Relaxed structures from a DFT study of interstitial H near the interface of amorphous HfO2 on amorphous In3GaZn2O8

They can include metastable forms and reference structures, such as a clean host or a free molecule. Learned potentials proposed many of the starting structures, and made any amorphous part.

A periodic cell (Ga20HHf80In60O320Zn40, charge -1), relaxed in HSE06:
521
Lattice="11 11 0 -11 11 0 0 0 26.6804" pbc="T T T"
O 4.346 5.791 0.329
In 1.72 9.247 0.271
O 4.334 16.769 0.324
In 1.719 20.241 0.26
O -5.955 11.018 0.533
O 5.042 11.038 0.534
O -7.528 8.279 0.723
O 3.48 8.296 0.727
Ga 0.834 4.079 0.756
Ga 0.843 15.067 0.754
O -0.487 5.399 0.923
O -0.48 16.392 0.914
In -1.357 1.827 0.957
In -1.346 12.813 0.954
O 0.404 7.794 1.125
Zn -5.933 12.872 1.111
Zn 5.076 12.904 1.094
O 0.409 18.783 1.117
O -3.971 5.314 1.437
Zn -4.093 7.408 1.436
Zn 6.907 7.402 1.42
O -3.971 16.314 1.426
O -3.56 9.661 1.475
O 7.439 9.668 1.466
O -2.139 7.357 1.577
O -2.138 18.353 1.571
In -1.367 9.395 1.801
In -1.386 20.399 1.792
O 0.617 2.591 1.922
O 0.725 10.212 1.921
In -9.093 11.936 1.947
In 1.915 11.944 1.933
O 0.606 13.584 1.911
O 0.703 21.208 1.898
O 1.945 5.073 1.961
In -6.159 9.519 1.964
In 4.859 9.525 1.958
O 1.942 16.053 1.982
In 3.672 6.535 2.108
In 3.659 17.517 2.106
Zn -3.772 11.403 2.299
Zn 7.226 11.428 2.268
In -2.103 16.276 2.337
In -2.098 5.274 2.355
Ga 0.738 6.466 2.406
O 3.564 13.172 2.414
Zn -5.067 15.126 2.425
Ga 0.733 17.453 2.394
O -1.745 11.406 2.481
O 9.244 11.414 2.487
O -7.429 13.139 2.45
O -4.538 13.284 2.491
O 6.445 13.296 2.517
Zn 5.95 15.145 2.475
O -1.817 3.211 2.757
O -5.631 7.628 2.763
O 5.389 7.634 2.769
O -1.815 14.221 2.769
O -7.889 10.407 2.941
O 3.126 10.417 2.946
Zn 3.029 3.821 3.248
O 2.13 7.358 3.268
Zn 3.024 14.812 3.306
O 2.111 18.356 3.265
O 4.613 5.038 3.439
O -5.236 10.709 3.546
O 5.79 10.718 3.53
O 4.6 16.042 3.458
O -0.508 5.987 3.659
In 1.564 9.247 3.736
O -0.498 16.948 3.657
In 1.52 20.248 3.694
Zn 4.244 11.872 3.813
O -0.715 9.105 3.898
Zn -6.8 11.836 3.886
Zn -3.219 13.432 3.94
O -0.755 20.094 3.881
In 0.019 3.326 4.003
Zn 7.785 13.448 3.972
In -0.009 14.398 4.008
O -3.118 5.629 4.231
O -3.095 16.632 4.234
O 0.686 1.254 4.309
O 0.641 12.33 4.328
In -1.036 11.117 4.539
In 9.942 11.118 4.532
O 1.863 3.984 4.739
In -5.256 6.591 4.672
In 5.778 6.568 4.671
In -1.766 7.396 4.671
In -1.767 18.381 4.673
O -3.729 8.096 4.845
O 1.844 14.99 4.796
O 7.275 8.094 4.893
O -2.981 11.661 4.899
O 8.01 11.693 4.946
In -4.39 9.926 5.31
In 6.643 9.949 5.307
O 3.458 12.398 5.439
O -1.228 3.627 5.608
O -7.488 12.311 5.568
O 3.865 6.884 5.719
O -9.168 9.33 5.741
O -3.928 14.067 5.653
O 7.041 14.116 5.669
O -1.207 14.675 5.667
O 3.801 17.925 5.674
Ga -2.93 4.667 5.84
O 1.872 9.183 5.795
Ga -2.913 15.644 5.843
In 2.656 5.201 6.217
O -6.263 9.706 6.34
O 4.73 9.767 6.262
In -9.453 12.054 6.264
In 1.507 12.256 6.26
In 2.582 16.285 6.251
O -4.675 16.459 6.341
O -4.694 5.548 6.371
O -1.125 7.952 6.546
Ga -7.669 8.488 6.525
O 10.63 11.015 6.535
O -1.085 18.907 6.542
Ga 3.423 8.458 6.554
O -0.315 11.04 6.56
Ga 4.262 11.478 6.819
In -3.35 12.399 6.885
In 7.607 12.453 6.948
Zn -5.471 14.527 6.87
Zn 5.503 14.641 6.9
Zn 0.319 9.167 6.983
Ga -6.713 11.395 6.999
Zn 0.31 20.162 6.991
O -3.544 10.347 7.166
O 7.403 10.393 7.202
O -2.167 5.324 7.398
O 1.002 5.431 7.392
O 5.553 12.617 7.396
O -2.212 16.334 7.444
O 3.868 4.185 7.486
O -5.372 12.529 7.486
O 3.826 15.303 7.529
O 0.997 16.51 7.507
In -0.468 3.913 7.632
In -0.469 14.989 7.705
O 2.747 11.407 7.823
O 0.839 2.212 7.905
Ga -1.902 7.066 7.918
O -8.275 11.239 7.926
Ga -1.849 18.067 7.947
O 0.824 13.299 7.959
O -1.939 2.308 8.076
O -1.945 13.231 8.081
Zn -4.645 6.086 8.208
Zn -4.49 16.952 8.171
O 2.777 19.103 8.239
O 3.105 8.184 8.369
In -0.711 11.51 8.633
In 10.292 11.574 8.586
O -3.485 7.571 8.746
O 7.534 7.585 8.708
O -4.585 14.967 8.827
O 6.345 15.116 8.809
O 0.624 9.712 8.87
O 0.439 20.749 8.872
Zn 1.273 6.363 9.027
Zn 1.46 17.717 9.011
In -3.945 9.677 9.064
In 7.02 9.685 9.083
O -0.634 6.97 9.235
Zn -8.873 12.904 9.348
O -0.598 18.003 9.3
In 2.708 10.015 9.416
Zn 5.402 12.364 9.418
Zn 2.127 13.106 9.383
Zn -5.481 12.258 9.548
In -8.422 9.751 9.557
O -1.852 9.874 9.591
O -5.976 10.325 9.551
O 4.962 10.441 9.573
In -6.595 15.337 9.552
In 4.33 15.532 9.576
O 5.316 6.334 9.722
O 9.012 10.07 9.741
O 7.267 12.279 9.732
In -2.986 3.377 9.775
O -0.967 4.234 9.775
In -2.951 14.141 9.782
O -1.025 15.204 9.804
O -5.694 6.459 9.896
O -6.995 13.356 9.873
O 4.004 13.534 9.917
O -3.618 12.042 9.968
O 2.713 5.453 10.094
Ga -0.361 8.684 10.219
In 3.621 7.332 10.341
O 2.661 16.683 10.283
Ga -0.529 19.807 10.288
O -0.604 1.212 10.536
O -0.719 12.15 10.589
O 1.384 7.584 10.65
O -8.751 11.422 10.731
O 2.35 11.573 10.705
O 1.313 19.067 10.729
Ga -1.21 5.886 10.801
Ga -1.25 16.916 10.778
In 6.897 7.093 11.01
In -3.93 7.13 11.104
O 6.572 9.1 11.107
O -3.039 16.384 11.143
O 1.64 2.955 11.168
O -3.006 5.281 11.175
O -4.258 9.197 11.212
O 1.628 14.026 11.169
In 3.786 18.185 11.187
O -1.749 7.636 11.335
In 8.495 11.605 11.263
O -1.844 18.713 11.318
O 3.485 9.078 11.437
In -2.405 11.008 11.446
Ga -5.851 10.145 11.542
In -0.392 3.031 11.621
O -7.422 9.151 11.566
Ga 5.075 10.107 11.559
In -0.393 14.017 11.598
O -2.5 2.725 11.785
Zn 0.794 11.381 11.816
O -2.484 14.002 11.844
O 0.206 9.568 11.852
Zn -10.277 11.382 11.877
In -7.538 12.914 11.924
In 2.057 4.814 12.036
In 3.565 12.968 11.957
O 4.032 4.042 12.093
O -0.222 20.695 12.119
O -0.108 5.184 12.155
O -5.741 11.891 12.19
O 5.387 11.873 12.222
O 4.02 15.105 12.167
In 2.003 15.808 12.154
O -0.159 16.261 12.169
H -2.876 13.187 12.449
O 5.307 6.783 12.492
O -5.592 6.801 12.579
In 1.524 8.224 12.703
In 1.297 19.336 12.813
Zn -2.918 4.259 12.932
Zn -3.016 15.541 12.923
O 8.005 10.681 13.011
In -1.708 8.827 13.14
O -3.157 12.161 13.134
O -0.144 12.503 13.118
In -1.905 19.793 13.098
O -0.208 1.515 13.184
Ga 4.917 5.149 13.225
O 2.59 17.616 13.191
Ga 4.996 16.141 13.294
O 2.349 6.417 13.423
O 5.142 9.84 13.63
O -8.444 11.959 13.574
O 2.596 12.024 13.566
O -5.708 9.919 13.685
O -0.197 7.504 13.85
O 6.405 15.113 13.794
O -4.651 15.156 13.778
O 1.254 3.878 13.933
O -3.217 7.585 13.94
Zn 5.799 8.014 13.94
O -0.32 18.503 13.888
Zn -5.02 8.12 14.013
O 1.159 14.925 13.968
O 7.683 7.729 14.081
Hf 6.336 11.389 14.198
Hf -4.725 11.609 14.246
Zn -7.588 10.366 14.339
O -1.719 4.622 14.404
Hf 0.103 5.609 14.37
Zn 3.337 10.388 14.354
Hf -0.043 16.586 14.399
Zn -1.477 11.866 14.476
O -1.865 15.704 14.451
Hf 1.187 2.03 14.703
O -8.758 8.785 14.668
O 2.268 8.757 14.681
Zn 9.775 11.745 14.73
Hf 1.109 12.958 14.724
O 4.323 5.315 15.011
O 4.342 16.335 15.032
O 5.226 12.931 15.081
O -5.939 13.004 15.1
Hf 3.112 6.974 15.399
O -10.541 10.936 15.416
O 0.507 11.017 15.421
O -2.977 11.138 15.417
O 8.054 11.441 15.387
Hf 3.15 18.02 15.359
Zn -2.671 6.727 15.516
O -0.708 13.432 15.576
Zn -2.72 17.715 15.557
O -0.564 2.434 15.702
O -6.096 8.039 15.652
O 4.896 7.958 15.676
Hf -5.225 14.925 15.741
Hf 5.851 14.9 15.762
O 1.487 16.946 15.825
O 1.53 5.827 15.949
O -0.952 5.983 16.249
O 5.828 10.747 16.158
O 2.432 13.392 16.224
O 3.112 10.737 16.312
O -7.896 10.751 16.297
O -5.192 10.882 16.271
O -8.562 13.401 16.27
O -3.554 13.711 16.273
O -0.997 16.963 16.298
Hf -1.722 3.911 16.409
O -4.007 5.451 16.359
O 7.512 13.819 16.378
Hf -1.829 14.863 16.43
O -4.002 16.392 16.397
Hf -9.626 9.755 16.681
Hf 1.349 9.767 16.657
Hf 4.339 12.234 16.828
Hf -6.691 12.252 16.898
O -3.364 7.952 17.031
O 7.633 7.924 17.064
Hf 5.801 8.929 17.19
Hf -5.192 8.981 17.194
O 2.498 7.829 17.323
Hf -3.238 11.856 17.27
Hf 7.787 11.933 17.315
O 4.679 14.386 17.319
O 2.513 18.848 17.285
O -0.197 8.307 17.383
O -6.304 14.423 17.375
O -0.2 19.302 17.394
O 0.105 4.116 17.635
O 0.109 15.079 17.569
Hf 0.628 17.422 17.64
Hf 0.635 6.436 17.687
O -1.527 10.681 17.682
O 9.465 10.69 17.674
Hf 1.976 3.337 17.939
Hf 1.989 14.316 17.905
O -2.373 4.665 18.211
O -1.776 13.071 18.233
O -2.403 15.621 18.238
O -1.783 2.065 18.294
Hf -3.919 6.039 18.318
Hf -1.962 8.811 18.324
O 5.941 12.273 18.309
Hf -1.965 19.814 18.336
O -5.689 7.427 18.411
O 5.299 7.379 18.424
O -5.054 12.295 18.378
Hf -3.934 17.025 18.358
O -6.518 9.92 18.544
O 4.493 9.88 18.534
O -3.787 10.027 18.52
O 7.213 10.024 18.51
O -9.718 10.689 18.491
O 1.28 10.679 18.479
O -7.652 12.933 18.718
O 3.358 12.904 18.672
O 2.161 16.184 18.701
O 2.167 5.184 18.763
O 0.885 13.133 19.128
Hf -0.532 0.568 19.247
O 0.874 2.14 19.153
Hf -0.531 11.567 19.228
O 5.963 15.826 19.288
Hf -0.982 3.678 19.445
Hf 3.59 8.138 19.362
Hf -7.387 8.161 19.374
Hf 5.239 14.008 19.427
Hf -0.968 14.662 19.42
O -5.021 15.842 19.388
O -0.332 5.883 19.531
O -2.662 7.197 19.487
Hf -5.756 14.02 19.465
O -0.323 16.874 19.497
O -2.657 18.185 19.496
O 1.475 7.718 19.76
O 1.498 18.729 19.757
O -0.995 9.485 20.001
Hf -5.108 10.725 20.034
Hf 5.889 10.687 20.025
O -0.994 20.488 20.003
Hf -8.514 11.688 20.102
Hf 2.491 11.675 20.07
O 6.814 13.463 20.512
O -4.19 13.464 20.559
Hf 1.524 16.785 20.623
O 3.626 17.567 20.639
O -1.187 1.945 20.734
O -2.309 4.517 20.737
Hf 1.51 5.786 20.664
O 3.608 6.587 20.677
O -8.289 9.722 20.748
O 2.712 9.709 20.73
O -6.497 12.043 20.748
O 4.512 12.032 20.716
O -1.175 12.943 20.706
O -2.274 15.496 20.75
O -5.93 9.045 20.913
O 5.079 9.038 20.921
O -10.371 11.191 21.017
O 0.637 11.191 21.002
O 0.488 14.994 21.025
O 0.462 4.001 21.055
Hf -1.711 6.356 21.135
O 4.298 14.694 21.137
Hf -1.699 17.342 21.131
Hf 0.696 9.083 21.189
O -6.719 14.699 21.17
Hf 0.704 20.08 21.191
O 7.329 10.643 21.373
O -3.68 10.651 21.39
O -8.706 12.931 21.735
O 2.303 12.925 21.707
O 0.093 6.986 21.903
O 0.102 17.982 21.88
Hf -3.515 14.511 22.025
Hf 7.479 14.492 22.005
Hf 0.311 2.156 22.086
O -2.968 7.617 22.101
Hf 0.323 13.155 22.064
O -2.947 18.613 22.105
Hf 4.384 5.5 22.23
Hf 4.389 16.497 22.21
O -4.596 5.214 22.39
O -4.598 16.228 22.404
O 2.259 16.642 22.524
O 2.253 5.639 22.557
Hf -7.096 9.146 22.589
Hf 3.899 9.144 22.584
Hf 4.151 13.148 22.637
Hf -2.794 9.531 22.666
Hf 8.211 9.531 22.66
Hf -6.848 13.156 22.662
O 1.956 8.571 22.822
O -0.78 9.408 22.801
O 1.962 19.564 22.823
O -0.776 20.408 22.804
O -2.15 5.366 23.087
O -6.793 11.037 23.132
O 4.208 11.039 23.119
O -2.15 16.358 23.088
O -2.116 2.625 23.295
O -6.208 7.375 23.271
O 4.783 7.382 23.285
O -4.811 13.373 23.289
O 6.19 13.361 23.265
O -2.107 13.618 23.294
O 4.034 15.053 23.621
O 0.6 0.682 23.731
O 4.037 4.061 23.651
O 0.599 11.681 23.721
O 0.417 3.252 23.83
Hf -3.738 6.59 23.802
Hf 1.347 6.881 23.831
O 0.425 14.251 23.811
Hf -3.729 17.594 23.805
Hf 1.354 17.868 23.813
O -3.718 8.649 24.271
O 7.283 8.654 24.264
O -2.383 10.913 24.256
O 8.615 10.919 24.255
Hf -1.286 4.222 24.557
O -7.791 12.828 24.57
O 3.209 12.832 24.553
Hf -1.277 15.211 24.553
Hf -0.484 10.253 24.687
Hf -3.46 12.704 24.684
Hf 7.53 12.713 24.685
Hf -0.486 21.255 24.689
O -0.067 5.919 24.914
O -7.255 9.205 24.857
O 3.743 9.216 24.854
O 6.14 11.197 24.947
O -0.063 16.915 24.902
O -5.241 5.808 25.005
O 5.764 5.819 25.009
O -4.86 11.196 24.952
O 2.813 17.31 25.038
O 2.807 6.322 25.062
O 0.594 8.515 25.248
O 0.591 19.51 25.241
Hf 1.171 1.908 25.265
Hf -6.869 11.119 25.267
Hf 4.131 11.128 25.262
Hf 1.174 12.906 25.253
O -2.958 3.513 25.503
O -2.584 6.257 25.489
O -2.957 14.511 25.497
O -2.579 17.262 25.49
Hf 3.849 4.353 25.613
Hf -6.509 7.397 25.591
Hf 4.492 7.407 25.586
Hf 3.856 15.339 25.587
Hf -3.696 9.893 26.081
Hf 7.305 9.897 26.071
O -0.151 0.578 26.199
O -0.402 3.13 26.22
O -1.694 9.154 26.221
O -0.142 11.572 26.194
O -0.399 14.123 26.207
O -1.693 20.154 26.217
O 2.164 3.519 26.283
Zn -4.239 4.699 26.315
O 2.168 14.52 26.271
Zn -4.239 15.694 26.303
Hf -0.972 7.116 26.367
O -5.74 14.206 26.431
O 5.28 14.184 26.371
Hf -0.961 18.116 26.356
O -8.618 11.295 26.515
O 2.384 11.303 26.507
O -4.955 8.306 26.562
O 6.045 8.318 26.56
O -3.039 11.963 26.637
O 7.951 11.967 26.643
